Relaxed surfaces of Sm23Pt7Mg4 (P63mc)

Miller indices refer to the conventional cell with roughly a = 9.9 Å, c = 22.3 Å. A slab's termination, or an adsorbate's site, needn't be the most stable one. Unless it was free, the lattice is the bulk crystal's, which may come from another functional.

A (0001) slab (8 Mg, 14 Pt and 46 Sm atoms, net moment 3.2 μB), relaxed in r2SCAN with the first 40 atoms held:
68
Lattice="9.9816 0 0 -4.9908 8.6443 0 0 0 36.3984" pbc="T T F"
Pt 2.137 1.234 12.416
Pt 7.845 1.234 12.416
Pt 4.991 6.177 12.416
Sm 4.991 0.673 12.899
Sm 3.078 3.986 12.899
Sm 6.903 3.986 12.899
Sm 0 2.243 14.03
Sm -3.048 7.523 14.03
Sm 3.048 7.523 14.03
Sm 0 5.763 14.191
Pt -2.156 4.518 15.721
Pt 2.156 4.518 15.721
Pt 0 8.252 15.721
Sm 3.1 1.79 15.962
Sm 6.882 1.79 15.962
Sm 4.991 5.065 15.962
Mg 0 0 16.635
Sm 0 3.489 17.365
Sm -1.969 6.9 17.365
Sm 1.969 6.9 17.365
Sm 4.991 0.757 19.033
Sm 3.151 3.943 19.033
Sm 6.83 3.943 19.033
Pt 0 5.763 19.146
Mg 1.583 0.914 19.184
Mg 8.399 0.914 19.184
Mg 4.991 6.817 19.184
Sm 0 3.584 21.074
Sm -1.887 6.852 21.074
Sm 1.887 6.852 21.074
Sm 3.165 1.827 22.064
Sm 6.816 1.827 22.064
Sm 4.991 4.989 22.064
Sm 0 0 22.213
Pt 0 2.467 23.719
Pt -2.854 7.411 23.719
Pt 2.854 7.411 23.719
Sm -1.913 4.659 24.203
Sm 1.913 4.659 24.203
Sm 0 7.971 24.203
Sm -1.936 4.645 7.828
Sm 1.936 4.645 7.828
Sm 0 7.998 7.828
Pt 4.991 2.881 7.943
Mg 0 1.825 7.984
Mg -3.41 7.732 7.984
Mg 3.41 7.732 7.984
Sm 3.127 1.805 9.784
Sm 6.855 1.805 9.784
Sm 4.991 5.034 9.784
Sm 0 3.649 10.73
Sm -1.83 6.82 10.73
Sm 1.83 6.82 10.73
Sm 0 0 10.902
Sm 1.937 1.118 25.331
Sm 8.045 1.118 25.331
Sm 4.991 6.408 25.331
Sm 4.991 2.881 25.533
Pt 4.991 0.405 27.026
Pt 2.846 4.12 27.026
Pt 7.135 4.12 27.026
Sm 0 3.515 27.153
Sm -1.947 6.887 27.153
Sm 1.947 6.887 27.153
Mg 0 0 27.983
Sm 3.059 1.766 28.598
Sm 6.923 1.766 28.598
Sm 4.991 5.112 28.598

A (0001) slab (8 Mg, 14 Pt and 46 Sm atoms, net moment 1.5 μB), relaxed in r2SCAN with the first 44 atoms held:
68
Lattice="9.9816 0 0 -4.9908 8.6443 0 0 0 37.9063" pbc="T T F"
Sm -1.839 4.701 12.573
Sm 1.839 4.701 12.573
Sm 0 7.887 12.573
Mg 0 1.828 12.723
Pt 4.991 2.881 12.685
Mg -3.408 7.73 12.723
Mg 3.408 7.73 12.723
Sm 3.104 1.792 14.613
Sm 6.878 1.792 14.613
Sm 4.991 5.06 14.613
Sm 0 3.655 15.604
Sm -1.826 6.817 15.604
Sm 1.826 6.817 15.604
Sm 0 0 15.752
Pt 2.137 1.234 17.258
Pt 7.845 1.234 17.258
Pt 4.991 6.177 17.258
Sm 4.991 0.673 17.742
Sm 3.078 3.986 17.742
Sm 6.903 3.986 17.742
Sm 0 2.243 18.873
Sm -3.048 7.523 18.873
Sm 3.048 7.523 18.873
Sm 0 5.763 19.033
Pt -2.156 4.518 20.564
Pt 2.156 4.518 20.564
Pt 0 8.252 20.564
Sm 3.1 1.79 20.804
Sm 6.882 1.79 20.804
Sm 4.991 5.065 20.804
Mg 0 0 21.478
Sm 0 3.489 22.208
Sm -1.969 6.9 22.208
Sm 1.969 6.9 22.208
Sm 4.991 0.757 23.876
Sm 3.151 3.943 23.876
Sm 6.83 3.943 23.876
Mg 1.583 0.914 24.027
Mg 8.399 0.914 24.027
Pt 0 5.763 23.988
Mg 4.991 6.817 24.027
Sm 0 3.584 25.916
Sm -1.887 6.852 25.916
Sm 1.887 6.852 25.916
Sm 4.991 2.881 8.213
Sm 0 3.5 9.442
Sm -1.96 6.894 9.442
Sm 1.96 6.894 9.442
Pt 4.991 0.299 9.602
Pt 2.754 4.173 9.602
Pt 7.228 4.173 9.602
Mg 0 0 10.138
Sm 2.946 1.701 10.955
Sm 7.036 1.701 10.955
Sm 4.991 5.243 10.955
Sm 3.147 1.817 26.944
Sm 6.835 1.817 26.944
Sm 4.991 5.011 26.944
Sm 0 0 27.106
Pt 0 2.441 28.604
Pt -2.876 7.424 28.604
Pt 2.876 7.424 28.604
Sm -1.792 4.728 28.888
Sm 1.792 4.728 28.888
Sm 0 7.832 28.888
Sm 1.844 1.065 30.219
Sm 8.137 1.065 30.219
Sm 4.991 6.515 30.219
